Relaxed point defects in SbCa2Ag3O6 (C2/m)

Each is one defect in a periodic cell, named by the atoms that it adds and removes. Nearby atoms may have rearranged, and its site needn't be the most stable one. Unless it was free, the lattice is the bulk crystal's, which may come from another functional.

Sb in place of one O atom (Ag12Ca8O23Sb5, charge +5), loosely relaxed in r2SCAN:
48
Lattice="-4.9285 5.097 6.2699 -4.9285 -5.097 6.2699 6.7694 5.097 6.1775" pbc="T T T"
Ag -0.938 1.391 3.124
O -1.084 -1.414 5.07
O -3.687 -0.052 5.104
O -1.121 1.466 5.141
O 1.716 3.582 5.092
O -4.022 3.763 5.197
Ca -1.959 3.318 6.127
Sb -2.005 -0.029 6.171
Ca 3.784 3.422 6.199
Ca 0.876 1.738 6.462
O -2.895 1.422 7.225
O 2.553 5.143 7.212
O -5.693 -3.663 7.342
O -2.802 -1.557 7.258
O -0.352 -0.006 7.266
O 0.048 3.68 7.265
Ag -3.272 1.189 9.223
Ag 2.866 5.093 9.246
Ag -0.233 6.537 9.24
Ag -2.973 -1.479 9.324
Ag -5.965 -0.023 9.31
Ag -0.245 0.052 9.285
Ag 2.828 1.538 9.313
Ag -5.846 3.633 9.291
Ag 0.324 3.688 9.318
Sb -3.054 5.993 9.463
Ag -2.267 3.445 9.915
O -0.072 0.078 11.321
O -3.245 1.489 11.303
O -0.343 3.669 11.342
O -2.868 5.311 11.293
O -0.323 6.611 11.287
O -5.752 -0.059 11.353
O 2.645 1.462 11.4
Ca -6.874 1.783 12.118
Sb 1.612 0.022 12.225
Ca 1.857 6.822 12.253
Sb -4.063 0.006 12.414
Ca 1.841 3.42 12.441
Sb -1.027 5.187 12.488
Ca -1.154 1.755 12.552
Ca -4.069 3.401 12.61
O 0.68 5.171 13.437
O 1.07 8.75 13.406
O -4.972 1.462 13.471
O -1.957 3.746 13.462
O -1.895 6.616 13.524
Ag -2.023 3.766 15.549

Sb in place of one O atom (Ag12Ca8O23Sb5, charge -1), loosely relaxed in r2SCAN:
48
Lattice="-4.9285 5.097 6.2699 -4.9285 -5.097 6.2699 6.7694 5.097 6.1775" pbc="T T T"
Ag -0.961 1.439 3.047
O -1.09 1.483 5.098
O 1.774 3.683 5.111
O -3.984 -3.628 5.228
O -1.136 -1.54 5.2
O -3.606 0.005 5.155
O -4.02 3.603 5.186
Ca -1.917 3.424 6.133
Sb -1.929 0.033 6.211
Ca -4.85 1.689 6.224
Ca 3.944 3.375 6.19
Sb -4.88 5.063 6.226
Ca 0.981 1.722 6.264
O 2.865 5.069 7.13
O -0.251 0.048 7.221
O 0.135 3.584 7.2
O -5.7 -3.624 7.268
O -2.853 -1.376 7.291
O -2.755 1.546 7.255
O -5.692 3.591 7.338
O -3.197 5.021 7.291
Sb 0.617 6.689 8.586
Ag 3.032 5.146 9.24
Ag -3.147 -1.199 9.325
Ag -0.036 -0.908 9.288
Ag -3.009 1.626 9.308
Ag -0.112 3.898 9.289
Ag -5.887 0.121 9.448
Ag 2.963 1.421 9.36
Ag -5.926 3.548 9.398
Ag -3.165 4.588 9.353
Ag -1.684 6.76 9.717
O 0.231 -0.033 11.327
O -3.143 1.565 11.374
O -0.164 3.668 11.382
O -2.703 5.161 11.389
O -5.678 0.181 11.514
O -0.18 6.575 11.533
Ca -0.986 1.699 12.294
Ca 1.895 3.408 12.366
Ca -3.915 3.514 12.384
Sb -3.907 0.039 12.511
Sb -0.974 5.102 12.514
Ca -6.948 1.735 12.674
O -1.816 3.602 13.455
O 0.741 5.061 13.571
O -1.888 6.542 13.584
Ag -2.057 3.511 15.546

Sb in place of one O atom (Ag12Ca8O23Sb5, charge +2, atomic moments summing to 0.8 μB), loosely relaxed in r2SCAN:
48
Lattice="-4.9285 5.097 6.2699 -4.9285 -5.097 6.2699 6.7694 5.097 6.1775" pbc="T T T"
Ag -1.288 1.403 3.083
O -1.23 -1.522 5.135
O -1.274 1.451 5.173
O -4.061 3.637 5.242
O 1.766 3.72 5.243
O -3.774 -0.154 5.27
Ca 0.855 1.715 6.13
Ca 3.826 3.37 6.25
Sb 6.705 5.053 6.171
Sb -2.049 -0.045 6.256
Ca -2.051 3.369 6.407
Ca -4.984 -1.729 6.525
O -0.301 -0.031 7.219
O -2.917 1.417 7.304
O 0.101 3.56 7.333
O -3.278 5.188 7.309
O -2.786 -1.548 7.373
O 2.755 5.372 7.359
Sb 2.47 7.011 8.587
Ag -0.198 6.699 9.091
Ag -0.069 -0.224 9.257
Ag -3.087 1.468 9.33
Ag 2.611 1.484 9.304
Ag -2.976 5.248 9.332
Ag -2.888 -1.48 9.44
Ag -5.74 0.301 9.381
Ag -5.904 3.549 9.363
Ag -0.013 3.709 9.362
Ag 3.002 4.322 9.418
O 0.126 -0.184 11.309
O -0.333 6.601 11.347
O -5.807 0.012 11.449
O -3.261 1.518 11.372
O 2.498 1.511 11.359
O -0.185 3.703 11.408
O -2.789 5.097 11.385
Ca -1.019 1.668 11.943
Ca -4.049 3.466 12.284
Ca 1.811 6.772 12.314
Ca -7.102 1.703 12.351
Sb -1.094 5.139 12.418
Sb -4.106 0.044 12.513
O 0.825 1.386 13.454
O -1.985 3.383 13.457
O -2.027 6.502 13.539
O 1.002 8.643 13.503
O 0.544 5.155 13.553
Ag -1.23 4.09 15.829

Sb in place of one O atom (Ag12Ca8O23Sb5, charge +4, atomic moments summing to 0.8 μB), loosely relaxed in r2SCAN:
48
Lattice="-4.9285 5.097 6.2699 -4.9285 -5.097 6.2699 6.7694 5.097 6.1775" pbc="T T T"
Ag -0.769 1.274 3.104
O -1.211 -1.503 5.138
O -3.659 0.047 5.149
O -0.963 1.344 5.131
O 1.649 3.565 5.187
O -4.077 3.681 5.201
O -4.001 -3.7 5.277
Ca -1.853 3.301 5.739
Sb -1.979 -0.013 6.221
Ca 3.775 3.398 6.171
Ca 0.901 1.736 6.607
O -2.738 1.582 7.242
O -5.682 -3.671 7.318
O -2.898 -1.432 7.305
O -0.304 -0.107 7.279
O -5.692 3.618 7.298
O -0.095 3.721 7.253
O 2.589 5.075 7.272
Ag -3.538 3.802 8.417
Ag -0.178 -0.127 9.302
Ag -5.857 0.142 9.336
Ag -2.842 1.346 9.334
Ag -6.213 3.506 9.349
Ag -0.35 3.706 9.309
Ag 2.849 5.139 9.297
Ag 0.041 6.595 9.313
Ag -3.145 -1.426 9.379
Sb -2.675 5.998 9.583
O -0.022 0.033 11.34
O -5.712 0.118 11.386
O -3.136 1.437 11.376
O -0.344 3.656 11.382
O -2.789 5.314 11.393
O -0.253 6.591 11.353
Sb 1.653 0.005 12.255
Ca -3.999 3.418 12.336
Ca 1.844 3.407 12.329
Ca 1.878 6.776 12.374
Sb -4.034 0.024 12.481
Ca -6.861 1.784 12.47
Sb -1.017 5.132 12.523
Ca -1.143 1.748 12.552
O -4.803 1.545 13.538
O -1.991 3.713 13.495
O 0.704 5.093 13.473
O -1.816 6.6 13.584
Ag -2.207 3.69 15.549
Ag -1.853 6.56 15.652

Sb in place of one Ag atom (Ag11Ca8O24Sb5, charge +2), loosely relaxed in r2SCAN:
48
Lattice="-4.9285 5.097 6.2699 -4.9285 -5.097 6.2699 6.7694 5.097 6.1775" pbc="T T T"
Ag -1.007 1.402 3.119
O 1.72 3.646 5.098
O -1.185 -1.446 5.172
O -3.715 0.058 5.181
O -1.178 1.521 5.19
O -4.058 3.637 5.225
Sb -2.014 0.026 6.236
Ca 0.916 1.71 6.234
Ca 3.857 3.408 6.177
Sb -4.925 -5.071 6.272
Ca -4.917 1.725 6.299
Ca -2.03 3.4 6.414
O 2.635 5.097 7.245
O -2.881 -1.46 7.284
O -0.317 0.006 7.301
O -2.847 1.47 7.339
O -5.754 3.652 7.337
O 0.091 3.655 7.264
O -3.224 5.154 7.329
Ag -3.071 -1.406 9.319
Ag -0.084 -0.022 9.342
Ag 2.787 1.508 9.3
Ag -0.084 3.656 9.344
Ag 2.841 5.119 9.303
Ag -0.084 6.552 9.344
Sb -5.936 -0.821 9.39
Ag -2.959 1.507 9.389
Ag -5.934 3.666 9.389
Ag -3.01 5.12 9.384
O -5.731 -0.02 11.27
O 0.147 0.008 11.384
O -3.201 1.5 11.429
O 2.678 1.473 11.35
O -0.26 3.658 11.424
O -2.803 5.097 11.442
O -0.202 6.546 11.433
Ca 1.861 3.401 12.273
Sb -3.99 0.017 12.487
Ca -6.949 1.724 12.482
Ca -1.085 1.711 12.453
Ca -4.026 3.407 12.51
Sb -1.108 5.116 12.471
O -4.894 1.448 13.526
O 1.008 1.521 13.496
O -1.898 6.598 13.53
O -1.889 3.647 13.59
O 0.633 5.08 13.691
Ag -2.028 3.692 15.638

Sb in place of one Ag atom (Ag11Ca8O24Sb5, charge +1, atomic moments summing to 0.7 μB), loosely relaxed in r2SCAN:
48
Lattice="-4.9285 5.097 6.2699 -4.9285 -5.097 6.2699 6.7694 5.097 6.1775" pbc="T T T"
Ag -1.005 1.439 3.12
O -1.171 -1.446 5.159
O -3.711 0.055 5.188
O -1.174 1.517 5.189
O -4.1 3.62 5.25
O 1.754 3.636 5.158
Sb -2.003 0.018 6.239
Ca 0.918 1.719 6.241
Ca 3.85 3.409 6.192
Ca -4.927 1.719 6.302
Ca -2.037 3.401 6.374
O -2.839 -1.476 7.26
O -0.303 0.013 7.29
O -2.842 1.47 7.33
O 0.077 3.657 7.277
O 2.638 5.118 7.266
O -3.228 5.151 7.321
O -5.768 3.651 7.35
Ag -3.029 -1.461 9.338
Ag -0.086 -0.03 9.343
Ag 2.791 1.466 9.305
Ag -0.084 3.665 9.344
Ag 2.843 5.145 9.315
Ag -0.086 6.581 9.344
Sb -5.936 -0.767 9.39
Ag -2.964 1.466 9.384
Ag -5.932 3.682 9.39
Ag -3.01 5.144 9.371
O -5.708 -0.012 11.333
O 0.133 0.014 11.397
O -3.19 1.494 11.428
O 2.672 1.471 11.358
O -0.247 3.659 11.41
O -2.807 5.119 11.422
O -0.219 6.56 11.427
Ca 1.868 3.402 12.314
Sb 1.834 0.017 12.448
Ca -1.086 1.72 12.447
Sb -3.986 0.015 12.495
Ca -6.939 1.718 12.478
Ca -4.019 3.409 12.496
Sb -1.112 5.112 12.464
O -4.879 1.462 13.531
O 1.005 1.517 13.498
O -1.924 3.636 13.529
O -1.908 6.591 13.531
O 0.609 5.086 13.624
Ag -2.071 3.636 15.619

Sb in place of one Ca atom (Ag12Ca7O24Sb5, charge +3), relaxed in r2SCAN:
48
Lattice="-4.9285 5.097 6.2699 -4.9285 -5.097 6.2699 6.7694 5.097 6.1775" pbc="T T T"
Ag -1.077 -1.296 3.126
Ag -0.962 1.697 3.157
O -1.26 -1.465 5.192
O -3.943 -0.227 5.241
O -1.302 1.461 5.195
O 1.739 3.538 5.156
O -4.073 3.792 5.197
Ca 3.857 3.401 6.088
Ca 0.919 1.627 6.22
Sb 0.919 5.028 6.221
Sb -2.057 -0.019 6.254
Ca -2.019 3.401 6.357
O 2.643 5.024 7.246
O -5.649 -3.258 7.314
O -3.166 -1.554 7.257
O -0.394 -0.092 7.314
O -2.94 1.387 7.301
O 0.1 3.536 7.286
O -3.258 5.252 7.292
Ag 2.795 1.695 9.284
Ag 0.106 3.446 9.339
Ag 2.74 4.889 9.299
Ag -0.061 6.424 9.331
Ag -3.193 -1.647 9.373
Ag -5.83 -0.208 9.412
Ag -0.087 0.128 9.355
Ag -3.033 1.329 9.38
Ag -3.005 5.223 9.358
O 0.168 0.155 11.421
O -3.182 1.422 11.434
O 2.56 1.839 11.398
O -2.697 5.004 11.398
O -0.151 6.484 11.411
O -5.733 -0.074 11.465
O 0.077 3.543 11.455
Sb 1.84 0.116 12.445
Sb 1.841 3.423 12.444
Ca 1.841 6.927 12.442
Ca -6.871 1.673 12.452
Ca -1.147 1.673 12.527
Ca -4.009 3.352 12.492
Sb -1.034 5.077 12.458
O -4.838 1.421 13.548
O -1.829 3.63 13.519
O 0.854 4.869 13.469
O -1.79 6.556 13.517
O 0.984 8.888 13.514
Ag -2.01 3.801 15.586

Sb in place of one Ca atom (Ag12Ca7O24Sb5, charge +2, atomic moments summing to 0.8 μB), relaxed in r2SCAN:
48
Lattice="-4.9285 5.097 6.2699 -4.9285 -5.097 6.2699 6.7694 5.097 6.1775" pbc="T T T"
Ag -1.001 1.605 3.133
O -1.232 -1.475 5.199
O -3.865 -0.159 5.23
O -1.25 1.461 5.185
O 1.744 3.57 5.163
Ca 3.848 3.398 6.14
Ca 0.919 1.655 6.223
Sb 0.919 5.059 6.221
Sb -2.032 -0.008 6.253
Ca -2.01 3.4 6.299
O -5.677 -3.382 7.313
O -3.066 -1.517 7.279
O -0.36 -0.059 7.31
O -2.902 1.427 7.297
O 0.093 3.571 7.279
O 2.637 5.061 7.251
O -3.241 5.182 7.293
Ag 2.844 1.603 9.309
Ag 0.034 3.527 9.334
Ag 2.769 4.98 9.307
Ag -0.057 6.492 9.342
Ag -3.125 -1.572 9.378
Ag -5.859 -0.115 9.404
Ag -0.095 0.06 9.36
Ag -3.032 1.395 9.37
Ag -5.984 3.722 9.403
Ag -2.997 5.159 9.353
O 0.151 0.086 11.42
O -3.183 1.446 11.427
O 2.589 1.714 11.398
O -0.025 3.58 11.433
O -2.731 5.04 11.403
O -0.189 6.522 11.415
O 2.686 8.818 11.369
O -5.728 -0.033 11.459
Sb 1.84 0.057 12.445
Sb 1.84 3.417 12.444
Ca 1.839 6.886 12.445
Ca -6.889 1.681 12.496
Ca -1.129 1.681 12.487
Ca -4.01 3.369 12.49
Sb -1.059 5.088 12.46
O -1.86 3.62 13.512
O 0.775 4.935 13.481
O -1.838 6.557 13.528
O 0.992 8.818 13.52
O -4.834 1.447 13.555
Ag -2.036 3.722 15.578

Ag in place of one Ca atom (Ag28Ca17O54Sb9, charge -1), relaxed in r2SCAN:
108
Lattice="-2.004 -10.194 6.2468 -3.8449 -10.194 -6.2006 10.7774 -5.097 -6.3161" pbc="T T T"
Ag 5.928 -16.822 -9.395
Ag 3.02 -15.311 -9.37
Ag 5.95 -13.898 -9.374
O 6.238 -20.32 -7.381
O 8.669 -11.697 -7.358
O 8.676 -8.744 -7.357
O 2.818 -18.906 -7.314
O 5.753 -16.804 -7.331
O 3.219 -15.313 -7.31
O -0.078 -13.833 -7.293
O 5.757 -13.84 -7.319
O 2.829 -11.684 -7.31
O 6.13 -10.221 -7.328
Ag 4.929 -22.106 -6.283
Ca 4.932 -18.783 -6.269
Sb 4.926 -15.328 -6.265
Ca 7.844 -13.614 -6.293
Ca 4.916 -11.92 -6.262
Sb 1.989 -10.201 -6.251
Sb 7.841 -10.217 -6.295
Ca 4.926 -8.508 -6.275
Ca 7.863 -6.819 -6.279
Ca 2.008 -17.017 -6.236
Ca 2.006 -13.609 -6.246
Ca -0.927 -11.91 -6.243
O 9.953 -6.651 -5.254
O 4.077 -24.14 -5.168
O 3.628 -20.328 -5.164
O 1.117 -18.904 -5.188
O 4.101 -16.806 -5.205
O 0.786 -15.307 -5.179
O 6.637 -15.321 -5.228
O -1.75 -13.835 -5.165
O 4.09 -13.846 -5.202
O 1.163 -11.69 -5.194
O 7.011 -11.697 -5.236
O -2.13 -10.247 -5.158
O 3.698 -10.206 -5.205
O 1.151 -8.729 -5.192
O 7.009 -8.741 -5.228
O 4.113 -6.584 -5.206
O 6.655 -5.102 -5.226
Ag 6.855 -18.927 -3.172
Ag 6.855 -15.344 -3.169
Ag 6.826 -11.653 -3.179
Ag 6.837 -8.735 -3.167
Ag 3.94 -3.645 -3.152
Ag 0.982 -21.858 -3.124
Ag 3.884 -20.402 -3.134
Ag 0.982 -18.926 -3.128
Ag -1.905 -16.764 -3.103
Ag 3.945 -16.79 -3.145
Ag -4.813 -15.302 -3.092
Ag 1.014 -15.307 -3.123
Ag 3.949 -13.855 -3.141
Ag -1.908 -13.833 -3.1
Ag 0.995 -11.669 -3.135
Ag -1.927 -10.236 -3.107
Ag 3.911 -10.194 -3.145
Ag 0.98 -8.739 -3.135
Ag -1.909 -6.554 -3.099
Ag 3.943 -6.575 -3.148
Ag 1.019 -5.102 -3.135
O 6.562 -11.655 -1.151
O -4.993 -19.042 -1.056
O 0.833 -18.923 -1.063
O 3.773 -16.789 -1.084
O 1.245 -15.303 -1.07
O 7.061 -15.344 -1.117
O 3.791 -13.83 -1.083
O 0.84 -11.678 -1.076
O 4.101 -10.17 -1.089
O 0.82 -8.73 -1.074
O 3.763 -6.586 -1.089
O 1.223 -5.124 -1.076
O 0.828 -1.554 -1.065
O -1.717 -20.389 -1.047
O -2.05 -16.772 -1.048
O -2.032 -13.81 -1.039
O -1.71 -10.212 -1.049
Ca -2.993 -18.662 0.018
Ca 0.006 -17.002 0.008
Sb -2.893 -15.292 0.021
Sb 2.951 -15.301 -0.024
Ca 0.029 -13.595 -0.004
Ca 5.925 -13.565 -0.042
Ca -2.925 -11.924 0.009
Ca 2.938 -11.905 -0.043
Sb -0.003 -10.211 -0.008
Sb 5.824 -10.194 -0.046
Ca 2.903 -8.497 -0.028
Ca -0.012 -6.819 -0.014
Sb 2.927 -5.113 -0.028
Ca -0.003 -3.435 -0.002
Sb 0.001 -0.055 -0.001
O 2.113 -13.822 1.036
O 4.982 -11.673 1.022
O 1.698 -10.21 1.039
O -0.841 -8.731 1.048
O 2.077 -6.582 1.034
O -3.636 -16.752 1.122
O -1.166 -15.272 1.056
O -3.731 -13.811 1.091
O -0.833 -11.684 1.058
O -1.228 -5.133 1.057
Ag -1.002 -11.706 3.123
Ag 1.909 -10.199 3.098
Ag -1.03 -8.789 3.104
